Relaxed structures from a DFT study of these cases:
- the reaction O-H* + MoF6 → O-MoF5* + HF at a full inhibitor layer of bis(dimethylamino)dimethylsilane (bound by SiMe2(NMe2)2 + H* → SiC4H12N* + C2H7N; 1.8 per nm²), less one molecule per cell, on amorphous Al2O3 with 7.2 OH per nm²
- MoF6 adsorbed on a full inhibitor layer of bis(dimethylamino)dimethylsilane (bound by SiMe2(NMe2)2 + H* → SiC4H12N* + C2H7N; 1.8 per nm²), less one molecule per cell, on amorphous Al2O3 with 7.2 OH per nm²
- the reaction O-[C4H12NSi]* + MoF6 → O-MoF5* + [C4H12NSi]F at a full inhibitor layer of bis(dimethylamino)dimethylsilane (bound by SiMe2(NMe2)2 + H* → SiC4H12N* + C2H7N; 1.8 per nm²), less one molecule per cell, on amorphous Al2O3 with 7.2 OH per nm²
- the reaction O-H* + MoF6 → O-MoF5* + HF at a full inhibitor layer of bis(dimethylamino)dimethylsilane (bound by SiMe2(NMe2)2 + H* → SiC4H12N* + C2H7N; 1.8 per nm²) on amorphous Al2O3 with 7.2 OH per nm²
- the reaction O-[C4H12NSi]* + MoF6 → O-MoF5* + [C4H12NSi]F at a full inhibitor layer of bis(dimethylamino)dimethylsilane (bound by SiMe2(NMe2)2 + H* → SiC4H12N* + C2H7N; 1.8 per nm²) on amorphous Al2O3 with 7.2 OH per nm²
- the reaction MoF6 → MoF5* + F* at a full inhibitor layer of bis(dimethylamino)dimethylsilane (bound by SiMe2(NMe2)2 + H* → SiC4H12N* + C2H7N; 1.8 per nm²) on amorphous Al2O3 with 7.2 OH per nm²

They can include metastable forms and reference structures, such as a clean host or a free molecule. Learned potentials proposed many of the starting structures, and made any amorphous part.

A slab (Al36C8F6H36MoN2O61Si2), relaxed in r2SCAN+rVV10 with the first 52 atoms held:
152
Lattice="10.3634 0 0 -0.0736 10.699 0 0 0 30" pbc="T T F"
H 0.559 4.656 6
H 9.607 0.713 6.199
H 5.632 10.403 6.731
O 0.467 5.129 6.829
O 9.748 10.666 6.761
H 9.216 6.821 7.071
O 5.081 10.394 7.52
H 5.85 3.325 7.611
H 1.074 0.032 7.696
O 8.667 6.339 7.703
O 9.895 2.857 7.856
O 7.309 9.059 7.923
O 7.394 1.112 8.008
O 5.21 2.731 8.013
O 2.407 3.369 8.13
Al 9.449 4.684 8.081
Al 1.776 5.05 8.104
O 2.843 6.349 8.106
Al 8.641 10.293 8.097
O 1.708 0.529 8.281
Al 1.059 2.227 8.485
Al 5.694 1.061 8.626
O 7.882 4.029 8.639
O 9.609 8.793 8.656
Al 8.473 2.212 8.85
Al 5.698 9.097 8.78
Al 8.071 7.672 8.858
O 3.776 9.044 9.201
Al 3.864 3.176 9.336
O 0.419 4.942 9.326
O 9.387 0.712 9.424
Al 3.141 7.388 9.432
O 4.031 1.361 9.509
O 6.329 7.542 9.528
Al 2.936 10.63 9.5
O 5.972 10.427 9.972
Al 6.879 4.149 10.114
O 0.801 2.328 10.245
O 5.134 4.168 10.174
Al 10.305 8.272 10.16
O 1.593 7.613 10.329
O 9.011 7.104 10.36
O 7.605 2.534 10.503
O 2.728 4.054 10.619
Al 0.226 0.58 10.739
O 4.096 6.629 10.674
Al 0.954 4.024 10.781
O 1.936 10.629 10.955
O 7.274 5.504 11.122
Al 5.875 6.843 11.183
O 9.971 9.604 11.252
Al 4.009 4.947 11.604
Al 5.891 10.117 11.634
Al 8.888 5.94 11.695
O 10.079 4.601 11.952
Al 8.043 1.782 12.104
Al 1.988 7.299 12.095
O 9.757 1.283 12.208
O 6.365 8.437 12.174
O 4.389 10.537 12.47
O 6.902 0.515 12.585
O 2.468 5.657 12.571
O 5.233 5.969 12.62
O 0.287 7.492 12.724
Al 2.552 10.41 12.699
O 4.506 3.581 12.761
Al 10.078 9.206 12.912
O 2.767 8.534 13.081
O 2.281 1.511 13.152
O 7.608 3.006 13.303
O 8.632 5.958 13.509
O 0.917 10.239 13.552
Al 3.478 2.563 13.746
Al 0.465 1.244 13.785
Al 5.98 3.342 13.8
Al 9.747 4.438 13.826
Al 7.045 8.517 13.842
Al 5.281 0.236 14.026
O 8.791 8.677 13.974
O 0.03 2.9 14.263
Al 2.265 5.435 14.303
Al 5.115 6.17 14.319
O 5.021 1.916 14.491
Al 9.993 7.115 14.487
O 0.57 5.558 14.585
O 9.265 0.802 14.791
O 2.807 3.823 14.827
O 6.484 7.162 14.79
O 6.495 9.95 14.794
O 3.658 10.173 14.827
O 6.029 4.741 14.907
O 3.491 6.602 14.878
Al 2.819 8.408 14.969
Al 7.635 5.684 15.071
O 1.017 8.04 15.298
Al 9.003 2.492 15.402
O 8.611 4.223 15.409
F 1.505 1.239 15.618
Al 7.968 10.589 15.591
H 2.373 3.485 15.663
H 3.42 10.545 15.694
O 8.839 6.81 15.936
O 7.489 1.564 16.306
H 8.533 7.664 16.312
H 0.974 7.872 16.287
O 3.222 8.566 16.694
O 8.375 9.457 16.841
O 10.024 2.245 16.971
H 4.502 2.829 17.091
F 2.021 3.098 17.067
H 1.819 5.4 17.135
H 5.778 4.034 17.233
H 9.262 9.583 17.201
F 0.699 10.334 17.188
H 0.083 5.542 17.375
H 5.174 10.382 17.432
H 4.036 5.711 17.518
F 2.901 0.823 17.599
Mo 1.092 1.445 17.595
Si 6.577 1.73 17.654
C 5.382 3.118 17.668
C 1.057 5.78 17.811
H 8.417 3.946 17.854
N 1.204 7.222 17.988
Si 2.867 7.839 18.082
C 5.876 0.124 18.213
C 4.053 6.414 18.352
H 5.069 6.817 18.423
H 9.558 7.482 18.536
H 6.576 10.092 18.454
H 8.725 1.656 18.736
H 5.029 3.325 18.683
H 1.174 5.228 18.757
N 7.87 2.2 18.949
C 8.249 3.643 18.887
C 0.195 7.719 18.916
F 10.224 0.764 18.978
H 0.268 8.799 19.033
H 5.219 0.285 19.07
F 1.583 2.272 19.196
H 7.442 4.234 19.318
H 3.844 5.853 19.267
H 9.169 3.791 19.454
H 2.443 9.892 19.469
C 2.983 8.952 19.576
H 4.03 9.19 19.774
H 0.288 7.258 19.913
C 7.502 1.823 20.338
H 7.386 0.744 20.399
H 2.594 8.433 20.458
H 6.567 2.312 20.611
H 8.296 2.142 21.012

A slab (Al36C8F6H36MoN2O61Si2), relaxed in r2SCAN+rVV10 with the first 52 atoms held:
152
Lattice="10.3634 0 0 -0.0736 10.699 0 0 0 30" pbc="T T F"
H 0.559 4.656 6
H 9.607 0.713 6.199
H 5.632 10.403 6.731
O 0.467 5.129 6.829
O 9.748 10.666 6.761
H 9.216 6.821 7.071
O 5.081 10.394 7.52
H 5.85 3.325 7.611
H 1.074 0.032 7.696
O 8.667 6.339 7.703
O 9.895 2.857 7.856
O 7.309 9.059 7.923
O 7.394 1.112 8.008
O 5.21 2.731 8.013
O 2.407 3.369 8.13
Al 9.449 4.684 8.081
Al 1.776 5.05 8.104
O 2.843 6.349 8.106
Al 8.641 10.293 8.097
O 1.708 0.529 8.281
Al 1.059 2.227 8.485
Al 5.694 1.061 8.626
O 7.882 4.029 8.639
O 9.609 8.793 8.656
Al 8.473 2.212 8.85
Al 5.698 9.097 8.78
Al 8.071 7.672 8.858
O 3.776 9.044 9.201
Al 3.864 3.176 9.336
O 0.419 4.942 9.326
O 9.387 0.712 9.424
Al 3.141 7.388 9.432
O 4.031 1.361 9.509
O 6.329 7.542 9.528
Al 2.936 10.63 9.5
O 5.972 10.427 9.972
Al 6.879 4.149 10.114
O 0.801 2.328 10.245
O 5.134 4.168 10.174
Al 10.305 8.272 10.16
O 1.593 7.613 10.329
O 9.011 7.104 10.36
O 7.605 2.534 10.503
O 2.728 4.054 10.619
Al 0.226 0.58 10.739
O 4.096 6.629 10.674
Al 0.954 4.024 10.781
O 1.936 10.629 10.955
O 7.274 5.504 11.122
Al 5.875 6.843 11.183
O 9.971 9.604 11.252
Al 4.009 4.947 11.604
Al 5.892 10.116 11.633
Al 8.888 5.938 11.697
O 10.078 4.596 11.953
Al 8.031 1.791 12.102
Al 1.99 7.297 12.095
O 9.747 1.292 12.2
O 6.367 8.44 12.176
O 4.391 10.542 12.467
O 6.898 0.52 12.589
O 2.469 5.655 12.572
O 5.234 5.969 12.62
O 0.289 7.489 12.723
Al 2.557 10.412 12.706
O 4.496 3.583 12.767
Al 10.085 9.2 12.912
O 2.762 8.537 13.078
O 2.275 1.516 13.162
O 7.597 3.03 13.274
O 8.634 5.957 13.509
O 0.914 10.248 13.552
Al 0.449 1.253 13.746
Al 3.474 2.566 13.763
Al 5.977 3.351 13.797
Al 9.745 4.43 13.827
Al 7.049 8.52 13.845
Al 5.295 0.244 14.02
O 8.796 8.679 13.973
O 0.054 2.899 14.275
Al 2.266 5.435 14.307
Al 5.116 6.173 14.32
O 5.026 1.919 14.493
Al 9.995 7.111 14.489
O 0.57 5.555 14.583
O 9.294 0.811 14.802
O 2.817 3.831 14.845
O 6.486 7.165 14.789
O 6.508 9.959 14.797
O 3.657 10.178 14.81
O 6.029 4.744 14.91
O 3.491 6.608 14.875
Al 2.818 8.41 14.969
Al 7.636 5.68 15.07
O 1.017 8.041 15.298
Al 9.047 2.494 15.445
O 8.615 4.215 15.401
Al 7.99 10.592 15.593
F 1.625 1.271 15.72
H 2.408 3.5 15.698
H 3.398 10.566 15.662
O 8.838 6.806 15.934
O 7.524 1.563 16.324
H 8.54 7.66 16.317
H 0.972 7.875 16.292
O 3.222 8.579 16.692
O 8.41 9.458 16.835
O 10.061 2.275 16.992
H 4.552 2.856 17.095
F 2.091 3.134 17.117
H 1.762 5.4 17.132
H 9.3 9.59 17.186
F 0.724 10.383 17.226
H 5.84 4.041 17.278
H 0.035 5.572 17.411
H 5.184 10.393 17.421
H 4.001 5.685 17.461
Mo 1.128 1.496 17.655
Si 6.609 1.722 17.672
C 5.428 3.122 17.691
F 2.914 0.862 17.817
C 1.023 5.799 17.821
H 8.442 3.936 17.912
N 1.193 7.242 17.978
Si 2.87 7.829 18.07
C 5.895 0.114 18.206
C 4.027 6.375 18.307
H 5.051 6.755 18.391
H 6.592 10.071 18.426
H 9.557 7.535 18.549
H 5.061 3.315 18.702
H 8.757 1.63 18.762
H 1.154 5.256 18.77
C 8.283 3.613 18.94
C 0.202 7.76 18.916
F 10.269 0.785 19.031
N 7.899 2.17 18.976
H 0.292 8.84 19.025
H 5.246 0.261 19.071
F 1.493 2.428 19.238
H 3.801 5.8 19.21
H 7.483 4.198 19.39
H 9.209 3.744 19.5
H 2.469 9.84 19.519
C 3.022 8.904 19.586
H 4.072 9.149 19.757
H 0.301 7.303 19.913
H 7.406 0.693 20.402
C 7.527 1.772 20.359
H 2.667 8.356 20.463
H 6.594 2.261 20.639
H 8.323 2.076 21.038

A slab (Al36C8F6H36MoN2O61Si2), relaxed in r2SCAN+rVV10 with the first 52 atoms held:
152
Lattice="10.3634 0 0 -0.0736 10.699 0 0 0 30" pbc="T T F"
H 0.559 4.656 6
H 9.607 0.713 6.199
H 5.632 10.403 6.731
O 0.467 5.129 6.829
O 9.748 10.666 6.761
H 9.216 6.821 7.071
O 5.081 10.394 7.52
H 5.85 3.325 7.611
H 1.074 0.032 7.696
O 8.667 6.339 7.703
O 9.895 2.857 7.856
O 7.309 9.059 7.923
O 7.394 1.112 8.008
O 5.21 2.731 8.013
O 2.407 3.369 8.13
Al 9.449 4.684 8.081
Al 1.776 5.05 8.104
O 2.843 6.349 8.106
Al 8.641 10.293 8.097
O 1.708 0.529 8.281
Al 1.059 2.227 8.485
Al 5.694 1.061 8.626
O 7.882 4.029 8.639
O 9.609 8.793 8.656
Al 8.473 2.212 8.85
Al 5.698 9.097 8.78
Al 8.071 7.672 8.858
O 3.776 9.044 9.201
Al 3.864 3.176 9.336
O 0.419 4.942 9.326
O 9.387 0.712 9.424
Al 3.141 7.388 9.432
O 4.031 1.361 9.509
O 6.329 7.542 9.528
Al 2.936 10.63 9.5
O 5.972 10.427 9.972
Al 6.879 4.149 10.114
O 0.801 2.328 10.245
O 5.134 4.168 10.174
Al 10.305 8.272 10.16
O 1.593 7.613 10.329
O 9.011 7.104 10.36
O 7.605 2.534 10.503
O 2.728 4.054 10.619
Al 0.226 0.58 10.739
O 4.096 6.629 10.674
Al 0.954 4.024 10.781
O 1.936 10.629 10.955
O 7.274 5.504 11.122
Al 5.875 6.843 11.183
O 9.971 9.604 11.252
Al 4.009 4.947 11.604
Al 5.894 10.115 11.632
Al 8.888 5.937 11.698
O 10.081 4.595 11.957
Al 8.018 1.797 12.098
Al 1.991 7.297 12.095
O 9.736 1.302 12.185
O 6.368 8.44 12.177
O 4.395 10.546 12.461
O 6.901 0.516 12.591
O 2.469 5.655 12.576
O 5.236 5.968 12.62
O 0.292 7.49 12.726
Al 2.563 10.416 12.716
O 4.479 3.587 12.78
Al 10.089 9.198 12.913
O 2.76 8.539 13.076
O 2.267 1.525 13.176
O 7.583 3.037 13.26
O 8.641 5.961 13.511
O 0.909 10.261 13.549
Al 0.429 1.264 13.7
Al 3.463 2.573 13.792
Al 5.97 3.355 13.799
Al 9.758 4.433 13.833
Al 7.05 8.524 13.846
Al 5.298 0.25 14.016
O 8.797 8.69 13.977
O 0.078 2.9 14.281
Al 2.273 5.441 14.314
Al 5.119 6.176 14.32
O 5.025 1.921 14.5
Al 10 7.114 14.496
O 0.577 5.56 14.591
O 9.315 0.819 14.798
O 6.491 7.167 14.788
O 6.51 9.964 14.801
O 3.628 10.198 14.781
O 2.829 3.847 14.879
O 6.032 4.747 14.913
O 3.496 6.619 14.871
Al 2.819 8.417 14.969
Al 7.64 5.679 15.067
O 1.018 8.052 15.302
O 8.623 4.211 15.39
Al 9.071 2.495 15.462
H 3.306 10.641 15.584
Al 8.009 10.593 15.582
H 2.456 3.531 15.751
F 1.855 1.33 15.877
O 8.84 6.807 15.934
O 7.552 1.562 16.325
H 8.549 7.66 16.324
H 0.974 7.894 16.3
O 3.24 8.59 16.686
O 8.448 9.473 16.831
O 10.103 2.304 16.983
H 4.6 2.87 17.067
F 2.171 3.203 17.213
H 1.654 5.399 17.166
H 9.342 9.617 17.169
F 0.762 10.478 17.248
H 5.882 4.044 17.332
H 3.929 5.622 17.365
H 5.168 10.403 17.375
H 10.312 5.659 17.497
Mo 1.162 1.588 17.734
Si 6.627 1.703 17.67
C 5.457 3.111 17.699
C 0.959 5.849 17.869
H 8.468 3.902 17.963
N 1.195 7.287 17.981
Si 2.899 7.803 18.049
C 5.89 0.094 18.166
F 2.88 0.949 18.206
C 4.002 6.298 18.218
H 5.041 6.64 18.283
H 6.574 10.033 18.366
H 9.588 7.681 18.595
H 5.055 3.269 18.703
H 8.772 1.588 18.779
H 1.096 5.325 18.827
C 0.25 7.868 18.932
H 5.245 0.231 19.035
N 7.909 2.121 18.99
C 8.294 3.565 18.984
H 0.389 8.944 19.019
F 10.323 0.812 19.086
H 3.778 5.717 19.117
F 1.281 2.668 19.27
H 7.484 4.142 19.427
H 9.212 3.684 19.559
C 3.138 8.816 19.594
H 2.621 9.775 19.572
H 4.202 9.012 19.744
H 0.353 7.423 19.935
H 7.401 0.618 20.383
C 7.527 1.697 20.363
H 2.784 8.25 20.461
H 6.594 2.184 20.646
H 8.32 1.984 21.051

A slab (Al36C8H36N2O61Si2), relaxed in r2SCAN+rVV10 with the first 52 atoms held:
145
Lattice="10.3634 0 0 -0.0736 10.699 0 0 0 27.5" pbc="T T F"
H 0.559 4.656 6
H 9.607 0.713 6.199
H 5.632 10.403 6.731
O 0.467 5.129 6.829
O 9.748 10.666 6.761
H 9.216 6.821 7.071
O 5.081 10.394 7.52
H 5.85 3.325 7.611
H 1.074 0.032 7.696
O 8.667 6.339 7.703
O 9.895 2.857 7.856
O 7.309 9.059 7.923
O 7.394 1.112 8.008
O 5.21 2.731 8.013
O 2.407 3.369 8.13
Al 9.449 4.684 8.081
Al 1.776 5.05 8.104
O 2.843 6.349 8.106
Al 8.641 10.293 8.097
O 1.708 0.529 8.281
Al 1.059 2.227 8.485
Al 5.694 1.061 8.626
O 7.882 4.029 8.639
O 9.609 8.793 8.656
Al 8.473 2.212 8.85
Al 5.698 9.097 8.78
Al 8.071 7.672 8.858
O 3.776 9.044 9.201
Al 3.864 3.176 9.336
O 0.419 4.942 9.326
O 9.387 0.712 9.424
Al 3.141 7.388 9.432
O 4.031 1.361 9.509
O 6.329 7.542 9.528
Al 2.936 10.63 9.5
O 5.972 10.427 9.972
Al 6.879 4.149 10.114
O 0.801 2.328 10.245
O 5.134 4.168 10.174
Al 10.305 8.272 10.16
O 1.593 7.613 10.329
O 9.011 7.104 10.36
O 7.605 2.534 10.503
O 2.728 4.054 10.619
Al 0.226 0.58 10.739
O 4.096 6.629 10.674
Al 0.954 4.024 10.781
O 1.936 10.629 10.955
O 7.274 5.504 11.122
Al 5.875 6.843 11.183
O 9.971 9.604 11.252
Al 4.009 4.947 11.604
Al 5.881 10.117 11.639
Al 8.892 5.924 11.708
O 10.065 4.548 11.955
Al 8.006 1.814 12.09
Al 1.993 7.282 12.083
O 9.727 1.306 12.206
O 6.37 8.453 12.2
O 4.381 10.548 12.486
O 6.871 0.553 12.582
O 2.473 5.652 12.562
O 5.238 5.971 12.617
O 0.289 7.444 12.685
Al 2.549 10.395 12.694
O 4.484 3.602 12.802
Al 10.091 9.143 12.901
O 2.752 8.533 13.072
O 7.602 3.116 13.174
O 2.292 1.441 13.297
O 8.627 5.922 13.514
O 0.89 10.225 13.545
Al 0.373 1.218 13.72
Al 3.498 2.552 13.79
Al 6.007 3.352 13.794
Al 9.697 4.335 13.833
Al 7.076 8.521 13.882
Al 5.354 0.243 14.023
O 8.826 8.613 13.965
Al 2.253 5.401 14.293
Al 5.147 6.16 14.319
O 0.218 2.878 14.37
O 5.059 1.921 14.488
O 0.552 5.502 14.548
Al 9.982 7.051 14.468
O 2.584 3.718 14.808
O 6.502 7.155 14.808
O 6.607 10.005 14.794
O 9.408 0.835 14.939
H 1.627 3.343 14.861
O 6.036 4.728 14.923
O 3.503 6.547 14.869
Al 2.848 8.352 14.944
O 3.846 10.043 14.876
Al 7.659 5.625 15.098
O 1.044 7.968 15.267
O 8.642 4.137 15.359
Al 8.018 10.671 15.697
Al 9.261 2.501 15.791
H 3.848 10.155 15.842
O 8.86 6.755 15.943
H 1.03 7.711 16.242
H 8.548 7.613 16.307
O 7.663 1.56 16.477
O 3.208 8.539 16.683
O 8.332 9.377 16.819
H 4.653 1.517 17.071
O 10.236 2.618 17.221
H 1.779 5.122 17.306
H 6.172 4.083 17.397
H 4.056 5.565 17.363
H 0.056 5.418 17.476
H 8.964 9.517 17.524
H 5.259 10.648 17.537
C 5.25 1.001 17.828
H 10.287 1.88 17.826
C 1.032 5.635 17.912
N 1.273 7.082 17.933
Si 6.918 1.824 17.953
Si 2.933 7.694 18.028
H 7.806 4.128 18.07
C 6.821 3.665 18.171
C 4.122 6.266 18.197
H 5.144 6.658 18.214
H 9.626 7.49 18.382
C 0.261 7.75 18.744
H 0.384 8.836 18.691
H 4.706 1.036 18.774
H 1.067 5.195 18.919
H 6.408 3.937 19.144
H 3.967 5.702 19.12
H 6.791 9.938 19.124
N 7.787 1.124 19.263
H 2.541 9.744 19.392
C 3.114 8.821 19.506
H 8.957 2.83 19.637
H 4.164 9.106 19.616
H 0.315 7.462 19.805
C 7.439 10.503 19.793
H 8.367 9.925 19.913
C 8.73 1.861 20.08
H 9.679 1.314 20.181
H 2.804 8.339 20.436
H 6.961 10.553 20.782
H 8.344 2.023 21.097

A slab (Al36C8F6H36MoN2O61Si2), relaxed in r2SCAN+rVV10 with the first 52 atoms held:
152
Lattice="10.3634 0 0 -0.0736 10.699 0 0 0 30" pbc="T T F"
H 0.559 4.656 6
H 9.607 0.713 6.199
H 5.632 10.403 6.731
O 0.467 5.129 6.829
O 9.748 10.666 6.761
H 9.216 6.821 7.071
O 5.081 10.394 7.52
H 5.85 3.325 7.611
H 1.074 0.032 7.696
O 8.667 6.339 7.703
O 9.895 2.857 7.856
O 7.309 9.059 7.923
O 7.394 1.112 8.008
O 5.21 2.731 8.013
O 2.407 3.369 8.13
Al 9.449 4.684 8.081
Al 1.776 5.05 8.104
O 2.843 6.349 8.106
Al 8.641 10.293 8.097
O 1.708 0.529 8.281
Al 1.059 2.227 8.485
Al 5.694 1.061 8.626
O 7.882 4.029 8.639
O 9.609 8.793 8.656
Al 8.473 2.212 8.85
Al 5.698 9.097 8.78
Al 8.071 7.672 8.858
O 3.776 9.044 9.201
Al 3.864 3.176 9.336
O 0.419 4.942 9.326
O 9.387 0.712 9.424
Al 3.141 7.388 9.432
O 4.031 1.361 9.509
O 6.329 7.542 9.528
Al 2.936 10.63 9.5
O 5.972 10.427 9.972
Al 6.879 4.149 10.114
O 0.801 2.328 10.245
O 5.134 4.168 10.174
Al 10.305 8.272 10.16
O 1.593 7.613 10.329
O 9.011 7.104 10.36
O 7.605 2.534 10.503
O 2.728 4.054 10.619
Al 0.226 0.58 10.739
O 4.096 6.629 10.674
Al 0.954 4.024 10.781
O 1.936 10.629 10.955
O 7.274 5.504 11.122
Al 5.875 6.843 11.183
O 9.971 9.604 11.252
Al 4.009 4.947 11.604
Al 5.877 10.107 11.632
Al 8.89 5.949 11.694
O 10.092 4.625 11.954
Al 8.047 1.745 12.104
Al 1.986 7.308 12.1
O 9.758 1.278 12.195
O 6.352 8.427 12.165
O 4.38 10.533 12.478
O 6.919 0.481 12.559
O 2.474 5.663 12.573
O 5.232 5.965 12.617
O 0.292 7.512 12.735
Al 2.54 10.411 12.699
O 4.524 3.57 12.758
Al 10.065 9.224 12.913
O 2.271 1.518 13.122
O 2.77 8.535 13.09
O 7.612 2.859 13.452
O 8.645 5.982 13.5
O 0.913 10.244 13.549
Al 3.458 2.567 13.727
Al 0.462 1.25 13.795
Al 5.96 3.311 13.838
Al 9.801 4.497 13.843
Al 7.036 8.521 13.826
O 8.78 8.689 13.971
Al 5.227 0.217 14.053
O -0.02 2.91 14.196
Al 2.285 5.451 14.308
Al 5.118 6.171 14.314
O 4.979 1.902 14.501
Al 10 7.154 14.5
O 0.597 5.602 14.608
O 9.216 0.787 14.727
O 2.794 3.826 14.809
O 6.484 7.165 14.778
O 6.456 9.936 14.78
O 3.603 10.193 14.835
O 6.036 4.74 14.895
O 3.503 6.612 14.886
Al 2.811 8.417 14.984
Al 7.641 5.711 15.057
Al 8.816 2.507 15.169
O 1.014 8.074 15.317
O 8.62 4.267 15.377
F 1.458 1.271 15.548
H 2.33 3.493 15.638
Al 7.932 10.596 15.566
H 3.336 10.589 15.683
O 8.835 6.841 15.933
O 7.391 1.58 16.208
H 8.523 7.693 16.309
H 0.966 7.912 16.312
O 3.233 8.573 16.703
O 9.901 2.228 16.834
O 8.328 9.486 16.836
F 1.874 3.163 16.989
H 4.398 2.853 17.057
F 0.633 10.373 17.115
H 5.681 4.061 17.159
H 1.793 5.456 17.162
H 9.204 9.627 17.216
H 0.058 5.603 17.398
H 5.085 10.402 17.371
Mo 0.951 1.5 17.524
F 2.784 0.927 17.611
Si 6.494 1.756 17.568
C 5.297 3.144 17.603
H 4.028 5.753 17.597
H 8.385 3.94 17.729
C 1.031 5.843 17.834
N 1.18 7.288 17.997
C 5.791 0.157 18.141
Si 2.849 7.888 18.106
C 4.011 6.456 18.432
H 6.489 10.126 18.393
H 9.533 7.559 18.537
H 4.977 3.35 18.629
H 5.026 6.85 18.554
H 8.634 1.664 18.665
C 8.199 3.665 18.767
H 1.145 5.3 18.784
F 10.094 0.763 18.893
N 7.787 2.231 18.855
C 0.17 7.798 18.917
H 5.137 0.333 18.996
H 0.245 8.88 19.021
F 1.32 2.407 19.119
H 7.401 4.281 19.179
H 9.116 3.802 19.34
H 3.753 5.896 19.335
H 2.444 9.988 19.416
C 2.954 9.038 19.571
H 4.001 9.253 19.79
H 0.258 7.348 19.918
H 7.253 0.821 20.334
C 7.402 1.894 20.251
H 6.483 2.418 20.51
H 2.528 8.558 20.457
H 8.204 2.203 20.92

A slab (Al36C8H36N2O61Si2), relaxed in r2SCAN+rVV10 with the first 52 atoms held:
145
Lattice="10.3634 0 0 -0.0736 10.699 0 0 0 27.5" pbc="T T F"
H 0.559 4.656 6
H 9.607 0.713 6.199
H 5.632 10.403 6.731
O 0.467 5.129 6.829
O 9.748 10.666 6.761
H 9.216 6.821 7.071
O 5.081 10.394 7.52
H 5.85 3.325 7.611
H 1.074 0.032 7.696
O 8.667 6.339 7.703
O 9.895 2.857 7.856
O 7.309 9.059 7.923
O 7.394 1.112 8.008
O 5.21 2.731 8.013
O 2.407 3.369 8.13
Al 9.449 4.684 8.081
Al 1.776 5.05 8.104
O 2.843 6.349 8.106
Al 8.641 10.293 8.097
O 1.708 0.529 8.281
Al 1.059 2.227 8.485
Al 5.694 1.061 8.626
O 7.882 4.029 8.639
O 9.609 8.793 8.656
Al 8.473 2.212 8.85
Al 5.698 9.097 8.78
Al 8.071 7.672 8.858
O 3.776 9.044 9.201
Al 3.864 3.176 9.336
O 0.419 4.942 9.326
O 9.387 0.712 9.424
Al 3.141 7.388 9.432
O 4.031 1.361 9.509
O 6.329 7.542 9.528
Al 2.936 10.63 9.5
O 5.972 10.427 9.972
Al 6.879 4.149 10.114
O 0.801 2.328 10.245
O 5.134 4.168 10.174
Al 10.305 8.272 10.16
O 1.593 7.613 10.329
O 9.011 7.104 10.36
O 7.605 2.534 10.503
O 2.728 4.054 10.619
Al 0.226 0.58 10.739
O 4.096 6.629 10.674
Al 0.954 4.024 10.781
O 1.936 10.629 10.955
O 7.274 5.504 11.122
Al 5.875 6.843 11.183
O 9.971 9.604 11.252
Al 4.009 4.947 11.604
Al 5.888 10.119 11.639
Al 8.89 5.931 11.703
O 10.049 4.54 11.95
Al 8.015 1.816 12.088
Al 1.99 7.269 12.085
O 9.742 1.322 12.209
O 6.374 8.451 12.199
O 4.387 10.537 12.483
O 6.883 0.557 12.577
O 2.47 5.646 12.563
O 5.237 5.97 12.62
O 0.274 7.427 12.677
Al 2.555 10.393 12.699
O 4.507 3.571 12.763
Al 10.084 9.125 12.896
O 2.734 8.532 13.068
O 7.637 3.128 13.178
O 2.297 1.428 13.321
O 8.607 5.917 13.512
O 0.875 10.209 13.553
Al 0.388 1.192 13.712
Al 3.486 2.59 13.823
Al 6.01 3.345 13.769
Al 9.65 4.342 13.805
Al 7.064 8.515 13.885
Al 5.341 0.245 14.026
O 8.816 8.608 13.963
O 0.295 2.9 14.344
Al 2.259 5.355 14.305
Al 5.129 6.148 14.323
O 5.073 1.922 14.484
O 0.534 5.482 14.526
Al 9.981 7.035 14.465
H 1.232 3.245 14.647
O 2.624 3.738 14.806
O 6.489 7.15 14.813
O 6.605 10.008 14.793
O 9.365 0.918 14.902
O 6.042 4.718 14.911
O 3.491 6.56 14.867
Al 2.839 8.339 14.941
O 3.836 10.036 14.867
Al 7.642 5.625 15.095
O 1.027 7.963 15.26
O 8.643 4.117 15.352
Al 8.023 10.672 15.681
H 3.814 10.164 15.83
Al 9.163 2.489 15.874
O 8.854 6.738 15.941
H 0.997 7.752 16.24
H 8.56 7.6 16.311
O 7.657 1.536 16.528
O 3.172 8.558 16.683
O 8.407 9.383 16.78
H 4.626 1.565 17.002
H 1.801 5.219 17.249
O 10.171 2.471 17.273
H 0.633 2.954 17.291
H 6.215 4.054 17.432
H 0.062 5.451 17.45
H 4.071 5.655 17.457
H 9.034 9.567 17.481
H 5.157 10.662 17.458
C 5.169 1.01 17.77
C 1.039 5.674 17.886
Si 6.856 1.765 17.996
N 1.236 7.122 17.963
Si 2.886 7.767 18.057
C 6.811 3.607 18.233
H 7.812 4.046 18.193
C 4.097 6.365 18.287
H 5.11 6.778 18.33
H 9.579 7.468 18.431
H 4.587 1.041 18.693
C 0.21 7.727 18.807
H 0.311 8.815 18.81
H 1.098 5.195 18.875
H 6.357 3.88 19.187
H 3.926 5.808 19.212
H 6.49 9.894 19.155
N 7.631 1.001 19.315
H 2.422 9.856 19.329
C 3.007 8.948 19.495
H 4.048 9.255 19.629
H 8.941 2.603 19.679
H 8.154 9.71 19.705
C 7.266 10.356 19.765
H 9.663 1.019 19.9
H 0.27 7.386 19.851
C 8.739 1.596 20.038
H 2.674 8.496 20.433
H 6.933 10.353 20.812
H 8.521 1.637 21.113
